Relaxed structures from a DFT study of these cases:
- interstitial N in TaSi2 (P6222)
- off-center N on Ta's site in TaSi2 (P6222)
- off-center N on Si's site in TaSi2 (P6222)

They can include metastable forms and reference structures, such as a clean host or a free molecule. Learned potentials proposed many of the starting structures, and made any amorphous part.

A periodic cell (NSi162Ta81), relaxed in r2SCAN:
244
Lattice="14.3266 0 0 -7.1633 12.4072 0 0 0 19.6811" pbc="T T T"
Si 1.154 0.64 1.065
Si 5.916 0.656 1.094
Si 10.676 0.656 1.064
Ta -1.194 2.068 1.051
Ta 3.586 2.066 1.09
Ta 8.353 2.07 1.09
Si 1.263 3.479 1.064
Si 6.023 3.48 1.094
Si 10.785 3.496 1.065
Si -1.269 4.795 1.07
Si 3.524 4.792 1.092
Si 8.29 4.793 1.087
Ta 1.191 6.203 1.086
Ta 5.965 6.202 1.092
Ta 10.735 6.207 1.081
Si -1.135 7.62 1.089
Si 3.64 7.617 1.09
Si 8.411 7.618 1.089
Si -3.635 8.925 1.089
Si 1.136 8.926 1.09
Si 5.911 8.923 1.089
Ta -5.96 10.335 1.081
Ta -1.19 10.341 1.092
Ta 3.584 10.34 1.086
Si -3.515 11.75 1.087
Si 6.045 11.748 1.07
Si 1.252 11.751 1.092
Si 0.044 1.322 3.186
Si 11.895 2.813 3.186
Ta 0.011 4.158 3.22
Ta 4.764 12.385 3.22
Ta 7.173 0.004 3.283
Si 4.772 1.312 3.281
Si 9.556 1.315 3.278
Si 2.383 2.821 3.278
Si 7.167 2.824 3.281
Ta 4.766 4.131 3.283
Ta 9.543 4.148 3.268
Si 7.158 5.447 3.278
Si -2.395 5.482 3.264
Si 2.385 5.45 3.277
Si 0 6.964 3.275
Si 4.773 6.957 3.279
Si 9.545 6.96 3.277
Ta -2.387 8.27 3.279
Ta 2.388 8.271 3.277
Ta 7.162 8.273 3.279
Si -4.77 9.583 3.277
Si 0.003 9.586 3.279
Si 4.775 9.579 3.275
Si -2.383 11.096 3.278
Si 2.39 11.093 3.277
Si 7.17 11.061 3.264
Ta -4.768 12.394 3.268
Si 13.323 0.467 5.25
Si -1.384 3.668 5.25
Si 3.642 0.646 5.464
Si 8.438 0.662 5.464
Ta 1.126 2.057 5.45
Ta 5.969 2.068 5.461
Ta 10.813 2.079 5.45
Si 3.501 3.474 5.464
Si 8.297 3.489 5.464
Si 1.213 4.785 5.47
Si 6.022 4.786 5.466
Si 10.755 4.805 5.482
Ta -1.197 6.221 5.481
Ta 3.573 6.197 5.467
Ta 8.348 6.207 5.467
Si -3.644 7.622 5.467
Si 1.14 7.621 5.466
Si 5.908 7.605 5.466
Si -1.132 8.938 5.466
Si 3.635 8.922 5.466
Si 8.42 8.921 5.467
Ta -3.573 10.336 5.467
Ta 1.203 10.346 5.467
Ta 5.972 10.322 5.481
Si -5.979 11.738 5.482
Si -1.246 11.757 5.466
Si 3.563 11.758 5.47
N -1.194 2.068 5.858
Ta 3.583 2.066 7.648
Ta 8.356 2.069 7.648
Si 1.126 0.64 7.676
Si 10.691 0.65 7.671
Si 5.92 0.663 7.652
Si 1.248 3.486 7.671
Si 6.019 3.472 7.652
Si 10.812 3.496 7.676
Si -1.267 4.791 7.667
Si 3.517 4.789 7.654
Si 8.292 4.791 7.657
Ta -3.584 6.214 7.661
Ta 1.192 6.211 7.654
Ta 5.964 6.199 7.653
Si -1.131 7.625 7.666
Si 3.634 7.613 7.654
Si 8.413 7.613 7.656
Si -3.638 8.93 7.656
Si 1.141 8.93 7.654
Si 5.907 8.918 7.666
Ta -1.188 10.344 7.653
Ta 3.583 10.331 7.654
Ta 8.36 10.329 7.661
Si -3.516 11.752 7.657
Si 1.259 11.754 7.654
Si 6.042 11.751 7.667
Ta -1.194 2.068 7.881
Ta 7.17 0.002 9.839
Si 4.774 1.309 9.842
Si 9.552 1.318 9.849
Si 2.387 2.818 9.849
Si 7.165 2.827 9.842
Ta 4.769 4.134 9.839
Si 2.382 5.443 9.843
Si 7.155 5.449 9.843
Si 0 6.959 9.848
Si 4.773 6.96 9.842
Si 9.549 6.958 9.849
Ta -2.388 8.272 9.846
Ta 2.388 8.271 9.844
Ta 7.163 8.271 9.846
Si -4.774 9.585 9.849
Si 0.002 9.583 9.842
Si 4.775 9.584 9.848
Si -2.38 11.093 9.843
Si 2.394 11.1 9.843
Ta 11.948 0.021 9.861
Si 0.029 1.28 9.925
Si 11.91 2.856 9.925
Ta -0.01 4.114 9.861
Ta 9.544 4.153 9.85
Si -2.387 5.46 9.853
Si 7.163 11.082 9.853
Ta -4.768 12.39 9.85
Si 3.643 0.655 12.032
Si 8.411 0.657 12.03
Ta 5.969 2.068 12.029
Si 3.528 3.479 12.03
Si 8.296 3.481 12.032
Si 1.251 4.791 12.035
Si 6.023 4.791 12.028
Si 10.799 4.799 12.038
Ta -1.196 6.21 12.04
Ta 3.579 6.203 12.028
Ta 8.354 6.203 12.03
Si -3.64 7.617 12.033
Si 1.137 7.614 12.028
Si 5.908 7.613 12.029
Si -1.133 8.929 12.029
Si 3.639 8.929 12.028
Si 8.415 8.926 12.033
Ta -3.579 10.34 12.03
Ta 1.197 10.34 12.028
Ta 5.972 10.333 12.04
Si -6.023 11.744 12.038
Si -1.248 11.752 12.028
Si 3.525 11.752 12.035
Si 13.187 0.646 12.058
Ta 1.208 2.068 12.056
Ta 10.731 2.068 12.056
Si -1.249 3.49 12.058
Si 1.136 0.649 14.222
Si 5.911 0.656 14.214
Si 10.684 0.65 14.223
Ta -1.194 2.068 14.225
Ta 3.582 2.067 14.216
Ta 8.357 2.068 14.216
Si 1.255 3.485 14.223
Si 6.027 3.48 14.214
Si 10.803 3.487 14.222
Si -1.254 4.797 14.222
Si 3.525 4.792 14.215
Si 8.296 4.792 14.216
Ta -3.582 6.208 14.22
Ta 1.195 6.206 14.216
Ta 5.967 6.202 14.215
Si -1.134 7.622 14.217
Si 3.639 7.614 14.214
Si 8.414 7.613 14.216
Si -3.639 8.93 14.216
Si 1.136 8.929 14.214
Si 5.909 8.921 14.217
Ta -1.192 10.341 14.215
Ta 3.58 10.337 14.216
Ta 8.358 10.335 14.22
Si 6.03 11.746 14.222
Si -3.52 11.751 14.216
Si 1.251 11.751 14.215
Ta 7.163 0 16.4
Ta 11.938 -0.001 16.399
Si 0.003 1.31 16.399
Si 4.778 1.312 16.401
Si 9.548 1.311 16.4
Si 2.391 2.825 16.4
Si 7.161 2.824 16.401
Si 11.936 2.825 16.399
Ta 0.001 4.137 16.399
Ta 4.776 4.135 16.4
Ta 9.547 4.137 16.4
Si 2.39 5.448 16.399
Si 7.16 5.447 16.4
Si -2.388 5.451 16.4
Si 0.001 6.963 16.399
Si 4.774 6.958 16.4
Si 9.549 6.961 16.401
Ta -2.387 8.272 16.401
Ta 2.388 8.271 16.399
Ta 7.163 8.271 16.401
Si -4.774 9.582 16.401
Si 0.001 9.584 16.4
Si 4.775 9.58 16.399
Si -2.385 11.096 16.4
Si 2.386 11.095 16.399
Si 7.163 11.092 16.4
Ta -4.772 12.406 16.4
Si 13.193 0.649 18.571
Si 3.642 0.655 18.584
Si 8.414 0.656 18.586
Ta 1.196 2.065 18.577
Ta 5.969 2.068 18.588
Ta 10.743 2.071 18.577
Si -1.255 3.487 18.571
Si 3.525 3.48 18.586
Si 8.297 3.481 18.584
Si 1.251 4.795 18.58
Si 6.025 4.791 18.587
Si 10.799 4.8 18.575
Ta -1.195 6.21 18.581
Ta 3.58 6.203 18.586
Ta 8.355 6.205 18.584
Si -3.64 7.619 18.583
Si 1.136 7.618 18.585
Si 5.911 7.612 18.586
Si -1.135 8.931 18.586
Si 3.639 8.925 18.585
Si 8.416 8.924 18.583
Ta -3.579 10.338 18.584
Ta 1.195 10.34 18.586
Ta 5.97 10.333 18.581
Si -6.023 11.743 18.575
Si 3.524 11.748 18.58
Si -1.25 11.752 18.587

A periodic cell (NSi162Ta80), relaxed in r2SCAN:
243
Lattice="14.3266 0 0 -7.1633 12.4072 0 0 0 19.6811" pbc="T T T"
Si 1.237 0.598 0.985
Si 5.904 0.655 1.091
Si 10.668 0.671 1.113
N -0.547 0.948 1.093
Ta 3.568 2.075 1.078
Ta 8.346 2.064 1.101
Si 10.874 3.444 1.084
Si 1.248 3.504 1.074
Si 6.027 3.479 1.089
Si -1.256 4.711 1.102
Si 3.515 4.786 1.087
Si 8.319 4.778 1.085
Ta -3.567 6.178 1.093
Ta 1.202 6.211 1.085
Ta 5.973 6.201 1.091
Si -1.134 7.592 1.101
Si 3.644 7.621 1.095
Si 8.425 7.6 1.089
Si -3.631 8.911 1.098
Si 1.137 8.927 1.098
Si 5.92 8.906 1.091
Ta -5.945 10.297 1.093
Ta -1.193 10.335 1.096
Ta 3.583 10.355 1.108
Si -3.51 11.733 1.095
Si 1.261 11.757 1.1
Si 6.027 11.635 1.201
Si -0.237 1.463 2.954
Ta 2.351 0.027 3.247
Si 11.989 2.708 3.227
Si 4.758 1.318 3.272
Si 9.542 1.305 3.286
Si 2.362 2.813 3.267
Si 7.154 2.817 3.279
Ta 0.007 4.13 3.292
Ta 4.779 4.136 3.278
Ta 9.564 4.108 3.268
Si -2.379 5.434 3.283
Si 2.389 5.443 3.274
Si 7.173 5.436 3.275
Si -0.003 6.945 3.278
Si 4.778 6.949 3.278
Si 9.556 6.947 3.282
Ta -2.388 8.261 3.285
Ta 2.386 8.257 3.281
Ta 7.169 8.263 3.279
Si -4.773 9.573 3.284
Si -0.007 9.574 3.284
Si 4.771 9.569 3.295
Si -2.408 11.099 3.28
Si 2.359 11.086 3.286
Si 7.178 11.111 3.291
Ta -0.025 12.405 3.282
Ta 4.712 12.36 3.366
Si 3.619 0.652 5.456
Si 8.397 0.652 5.47
Si 13.208 0.674 5.452
Ta 1.183 2.059 5.458
Ta 5.961 2.064 5.465
Ta 10.733 2.065 5.473
Si -1.263 3.453 5.452
Si 3.515 3.476 5.452
Si 8.3 3.474 5.465
Si 1.248 4.784 5.466
Si 6.025 4.789 5.466
Si 10.807 4.775 5.463
Ta -1.198 6.197 5.472
Ta 3.579 6.204 5.466
Ta 8.359 6.194 5.466
Si -3.643 7.612 5.467
Si 1.131 7.612 5.468
Si 5.909 7.613 5.467
Si -1.144 8.92 5.469
Si 3.63 8.922 5.474
Si 8.413 8.923 5.463
Ta -3.594 10.339 5.468
Ta 1.176 10.334 5.477
Ta 5.961 10.336 5.469
Si -1.265 11.748 5.468
Si 3.495 11.743 5.491
Si -6.042 11.777 5.451
Si 1.131 0.659 7.649
Ta 3.574 2.068 7.645
Si 1.244 3.469 7.641
Si -1.255 4.779 7.648
Si 3.52 4.786 7.649
Ta 8.353 10.34 7.644
Si 6.018 11.762 7.642
Si 5.905 0.653 7.654
Si 10.683 0.657 7.658
Ta 8.35 2.065 7.658
Ta 13.124 2.066 7.67
Si 6.024 3.478 7.651
Si 10.799 3.477 7.657
Si 8.298 4.787 7.653
Ta 1.189 6.198 7.652
Ta 5.966 6.201 7.654
Ta 10.743 6.201 7.65
Si -1.141 7.611 7.656
Si 3.636 7.612 7.656
Si 8.412 7.614 7.652
Si -3.644 8.925 7.653
Si 1.132 8.921 7.658
Si 5.911 8.926 7.655
Ta -1.199 10.337 7.654
Ta 3.577 10.333 7.663
Si -3.532 11.751 7.651
Si 1.245 11.751 7.659
Ta 2.385 0 9.839
Ta 7.16 0.002 9.843
Si 0.001 1.308 9.841
Si 4.77 1.314 9.837
Si 9.548 1.313 9.843
Si 2.386 2.826 9.834
Si 7.161 2.826 9.84
Si 11.934 2.825 9.845
Ta 0.001 4.134 9.836
Ta 4.775 4.138 9.838
Ta 9.55 4.136 9.842
Si -2.388 5.448 9.838
Si 2.388 5.447 9.838
Si 7.164 5.448 9.84
Si -0.001 6.959 9.84
Si 4.775 6.961 9.84
Si 9.551 6.96 9.839
Ta -2.39 8.272 9.841
Ta 2.388 8.272 9.844
Ta 7.164 8.272 9.841
Si -4.779 9.586 9.838
Si -0.002 9.583 9.843
Si 4.777 9.584 9.844
Si -2.392 11.097 9.839
Si 2.384 11.097 9.845
Si 7.161 11.096 9.836
Ta 4.773 12.406 9.842
Si 3.638 0.655 12.024
Si 8.415 0.656 12.03
Si 13.194 0.653 12.027
Ta 1.196 2.069 12.026
Ta 5.969 2.068 12.024
Ta 10.746 2.067 12.031
Si -1.251 3.484 12.023
Si 3.524 3.484 12.023
Si 8.3 3.48 12.028
Si 1.252 4.794 12.025
Si 6.028 4.793 12.025
Si 10.803 4.792 12.03
Ta -1.194 6.205 12.026
Ta 3.582 6.208 12.025
Ta 8.357 6.206 12.027
Si -3.639 7.615 12.029
Si 1.135 7.619 12.028
Si 5.913 7.62 12.029
Si -1.137 8.927 12.028
Si 3.64 8.933 12.03
Si 8.415 8.932 12.03
Ta -3.582 10.339 12.027
Ta 1.192 10.341 12.03
Ta 5.97 10.342 12.029
Si -6.027 11.753 12.032
Si -1.253 11.752 12.028
Si 3.523 11.754 12.034
Si 1.131 0.67 14.226
Si 5.917 0.657 14.212
Si 10.701 0.657 14.227
Ta -1.188 2.074 14.197
Ta 3.589 2.069 14.205
Ta 8.364 2.07 14.216
Si 1.252 3.484 14.21
Si 6.035 3.481 14.21
Si 10.815 3.476 14.22
Si -1.248 4.794 14.21
Si 3.528 4.797 14.209
Si 8.306 4.794 14.211
Ta -3.579 6.204 14.218
Ta 1.2 6.208 14.21
Ta 5.974 6.207 14.214
Si -1.131 7.614 14.215
Si 3.645 7.62 14.214
Si 8.419 7.618 14.215
Si -3.636 8.929 14.216
Si 1.14 8.93 14.217
Si 5.916 8.934 14.216
Ta -5.968 10.344 14.224
Ta -1.19 10.341 14.214
Ta 3.585 10.346 14.223
Si -3.523 11.751 14.212
Si 1.259 11.752 14.219
Si 6.027 11.757 14.219
Ta 2.394 0.006 16.399
Ta 7.164 0.002 16.402
Ta 11.952 0.005 16.41
Si -0.024 1.306 16.416
Si 4.785 1.318 16.394
Si 9.56 1.312 16.402
Si 2.409 2.845 16.377
Si 7.169 2.826 16.4
Si 11.967 2.82 16.416
Ta 0.008 4.144 16.395
Ta 4.789 4.148 16.391
Ta 9.559 4.136 16.396
Si -2.375 5.436 16.405
Si 2.4 5.461 16.398
Si 7.174 5.451 16.399
Si 0.005 6.956 16.403
Si 4.785 6.969 16.399
Si 9.556 6.961 16.4
Ta -2.381 8.265 16.401
Ta 2.395 8.276 16.403
Ta 7.17 8.282 16.4
Si -4.771 9.583 16.405
Si 0.003 9.584 16.402
Si 4.789 9.599 16.412
Si -2.384 11.096 16.401
Si 2.396 11.101 16.416
Si 7.149 11.121 16.417
Ta 1.266 2.099 18.502
Si 3.655 0.653 18.573
Si 8.418 0.652 18.594
Ta 5.983 2.062 18.587
Ta 10.746 2.059 18.576
Si -1.177 3.379 18.641
Si 3.546 3.5 18.582
Si 8.314 3.475 18.59
Si 1.262 4.796 18.582
Si 6.039 4.793 18.584
Si 10.81 4.777 18.585
Ta -1.176 6.178 18.6
Ta 3.596 6.224 18.586
Ta 8.366 6.199 18.583
Si -3.631 7.605 18.585
Si 1.147 7.62 18.589
Si 5.919 7.634 18.588
Si -1.132 8.913 18.592
Si 3.643 8.946 18.596
Si 8.423 8.92 18.584
Ta -3.577 10.33 18.588
Ta 1.192 10.336 18.59
Ta 5.965 10.384 18.621
Si -6.048 11.746 18.577
Si -1.244 11.744 18.589
Si 3.546 11.769 18.6
Si 13.178 0.937 18.914

A periodic cell (NSi162Ta80), relaxed in r2SCAN:
243
Lattice="14.3266 0 0 -7.1633 12.4072 0 0 0 19.6811" pbc="T T T"
Si 1.095 0.658 1.104
Si 5.91 0.656 1.095
Si 10.665 0.652 1.114
Ta 3.589 2.066 1.097
Ta 8.349 2.07 1.097
Si 1.273 3.484 1.114
Si 6.029 3.48 1.095
Si 10.844 3.478 1.104
Si 3.512 4.781 1.095
Si 8.315 4.787 1.091
Ta 1.213 6.22 1.096
Ta 5.973 6.206 1.092
Ta 10.739 6.204 1.103
Si -1.137 7.598 1.107
Si 3.638 7.617 1.092
Si 8.416 7.618 1.098
Si -3.64 8.925 1.098
Si 1.138 8.926 1.092
Si 5.912 8.945 1.107
Ta -5.963 10.339 1.103
Ta -1.198 10.337 1.092
Ta 3.563 10.323 1.096
Si -3.539 11.756 1.091
Si 1.264 11.762 1.095
Si -1.283 4.776 1.158
Si 6.059 11.767 1.158
Si -0.09 1.423 3.175
Si 12.029 2.713 3.175
Ta 2.381 0.013 3.28
Ta 7.158 -0.001 3.281
Si 4.777 1.316 3.283
Si 9.552 1.317 3.281
Si 2.387 2.819 3.281
Si 7.162 2.82 3.283
Ta 0.011 4.142 3.299
Ta 4.781 4.137 3.281
Ta 9.558 4.123 3.28
Si 2.393 5.448 3.278
Si 7.171 5.441 3.278
Si -2.395 5.457 3.297
Si 0 6.953 3.282
Si 4.778 6.956 3.28
Si 9.551 6.959 3.289
Ta -2.389 8.276 3.286
Ta 2.388 8.271 3.278
Ta 7.164 8.267 3.286
Si -4.776 9.584 3.289
Si -0.003 9.587 3.28
Si 4.776 9.59 3.282
Si -2.396 11.102 3.278
Si 2.382 11.095 3.278
Si 7.17 11.086 3.297
Ta 4.765 12.401 3.299
Si 3.635 0.657 5.468
Si 8.414 0.656 5.465
Si 13.206 0.667 5.45
Ta 1.192 2.062 5.457
Ta 5.969 2.068 5.472
Ta 10.747 2.074 5.457
Si -1.267 3.468 5.45
Si 3.525 3.48 5.465
Si 8.304 3.479 5.468
Si 1.253 4.789 5.47
Si 6.029 4.793 5.469
Si 10.81 4.777 5.467
Ta -1.191 6.204 5.473
Ta 3.583 6.205 5.469
Ta 8.362 6.199 5.469
Si -3.64 7.618 5.47
Si 1.139 7.616 5.469
Si 5.91 7.616 5.468
Si -1.134 8.927 5.468
Si 3.637 8.927 5.469
Si 8.416 8.925 5.47
Ta -3.586 10.344 5.469
Ta 1.193 10.338 5.469
Ta 5.967 10.339 5.473
Si -6.035 11.765 5.467
Si -1.254 11.75 5.469
Si 3.522 11.753 5.47
Si 10.688 0.662 7.646
Si 1.251 3.474 7.646
Si -1.249 4.782 7.647
Si 6.025 11.76 7.647
Si 1.137 0.66 7.653
Si 5.911 0.655 7.655
Ta -1.194 2.068 7.658
Ta 3.583 2.069 7.654
Ta 8.356 2.067 7.654
Si 6.027 3.481 7.655
Si 10.802 3.476 7.653
Si 3.523 4.789 7.653
Si 8.3 4.79 7.655
Ta -3.581 6.204 7.65
Ta 1.193 6.202 7.654
Ta 5.969 6.204 7.656
Si -1.137 7.617 7.656
Si 3.639 7.616 7.655
Si 8.414 7.615 7.655
Si -3.639 8.928 7.655
Si 1.137 8.927 7.655
Si 5.912 8.926 7.656
Ta -5.97 10.339 7.65
Ta -1.193 10.339 7.656
Ta 3.582 10.341 7.654
Si -3.525 11.753 7.655
Si 1.252 11.753 7.653
Ta 2.388 0.001 9.839
Ta 7.163 0 9.841
Ta 11.937 0 9.836
Si 0.001 1.311 9.837
Si 4.775 1.312 9.841
Si 9.55 1.31 9.838
Si 2.388 2.826 9.838
Si 7.163 2.823 9.841
Si 11.938 2.825 9.837
Ta 0.001 4.136 9.836
Ta 4.776 4.136 9.841
Ta 9.551 4.135 9.839
Si -2.386 5.448 9.835
Si 2.389 5.448 9.84
Si 7.164 5.447 9.841
Si 0.001 6.96 9.84
Si 4.775 6.959 9.842
Si 9.552 6.959 9.84
Ta -2.388 8.272 9.841
Ta 2.388 8.271 9.842
Ta 7.163 8.271 9.841
Si -4.776 9.584 9.84
Si 0.001 9.584 9.842
Si 4.775 9.583 9.84
Si -2.388 11.096 9.841
Si 2.386 11.095 9.84
Si 7.161 11.095 9.835
Si 3.639 0.655 12.027
Si 8.415 0.656 12.028
Si 13.192 0.652 12.017
Ta 1.195 2.066 12.022
Ta 5.969 2.068 12.028
Ta 10.744 2.069 12.022
Si -1.253 3.483 12.017
Si 3.524 3.479 12.028
Si 8.3 3.481 12.027
Si 1.251 4.792 12.025
Si 6.027 4.791 12.029
Si 10.801 4.795 12.023
Ta -1.194 6.206 12.024
Ta 3.581 6.203 12.029
Ta 8.356 6.205 12.027
Si -3.64 7.616 12.027
Si 1.136 7.616 12.027
Si 5.911 7.615 12.029
Si -1.136 8.928 12.029
Si 3.64 8.927 12.027
Si 8.415 8.927 12.027
Ta -3.581 10.338 12.027
Ta 1.195 10.339 12.029
Ta 5.97 10.337 12.024
Si -6.026 11.748 12.023
Si -1.251 11.752 12.029
Si 3.525 11.751 12.025
Si 1.141 0.652 14.206
Si 5.914 0.657 14.217
Si 10.685 0.655 14.204
Ta -1.194 2.068 14.19
Ta 3.582 2.067 14.215
Ta 8.357 2.069 14.215
Si 1.253 3.481 14.204
Si 6.025 3.479 14.217
Si 10.798 3.483 14.206
Si -1.258 4.791 14.204
Si 3.522 4.792 14.216
Si 8.295 4.792 14.214
Ta 1.194 6.204 14.212
Ta 5.968 6.203 14.216
Ta 10.74 6.204 14.212
Si -1.134 7.614 14.216
Si 3.639 7.617 14.216
Si 8.412 7.618 14.215
Si -3.636 8.925 14.215
Si 1.136 8.926 14.216
Si 5.91 8.929 14.216
Ta -5.964 10.338 14.212
Ta -1.192 10.34 14.216
Ta 3.581 10.339 14.212
Si -3.52 11.75 14.214
Si 1.254 11.751 14.216
Si 6.034 11.752 14.204
Ta 7.168 -0.001 16.403
Ta 11.939 -0.001 16.382
Si 0.002 1.323 16.371
Si 4.775 1.311 16.406
Si 9.553 1.316 16.406
Si 2.386 2.819 16.406
Si 7.164 2.825 16.406
Si 11.937 2.812 16.371
Ta 0 4.137 16.382
Ta 4.771 4.137 16.403
Ta 9.546 4.139 16.397
Si 2.383 5.447 16.405
Si 7.161 5.448 16.403
Si -2.391 5.455 16.396
Si -0.004 6.949 16.408
Si 4.777 6.963 16.404
Si 9.548 6.96 16.403
Ta -2.386 8.264 16.404
Ta 2.388 8.271 16.402
Ta 7.162 8.279 16.404
Si -4.772 9.583 16.403
Si -0.001 9.58 16.404
Si 4.779 9.594 16.408
Si -2.385 11.095 16.403
Si 2.393 11.096 16.405
Si 7.167 11.088 16.396
Ta -4.771 12.404 16.397
Si 13.258 0.572 18.515
Si -1.319 3.564 18.515
Si 3.635 0.651 18.591
Si 8.418 0.662 18.591
Ta 1.174 2.057 18.575
Ta 5.969 2.068 18.593
Ta 10.765 2.078 18.575
Si 3.521 3.474 18.591
Si 8.304 3.484 18.591
Si 1.227 4.774 18.608
Si 6.023 4.793 18.588
Si 10.782 4.799 18.597
Ta -1.189 6.176 18.614
Ta 3.583 6.201 18.59
Ta 8.347 6.212 18.59
Si -3.645 7.616 18.591
Si 1.143 7.612 18.59
Si 5.909 7.625 18.591
Si -1.133 8.917 18.591
Si 3.633 8.931 18.59
Si 8.421 8.927 18.591
Ta -3.571 10.331 18.59
Ta 1.192 10.342 18.59
Ta 5.965 10.367 18.614
Si -6.006 11.744 18.597
Si -1.248 11.75 18.588
Si 3.549 11.768 18.608
N -1.194 2.068 19.355
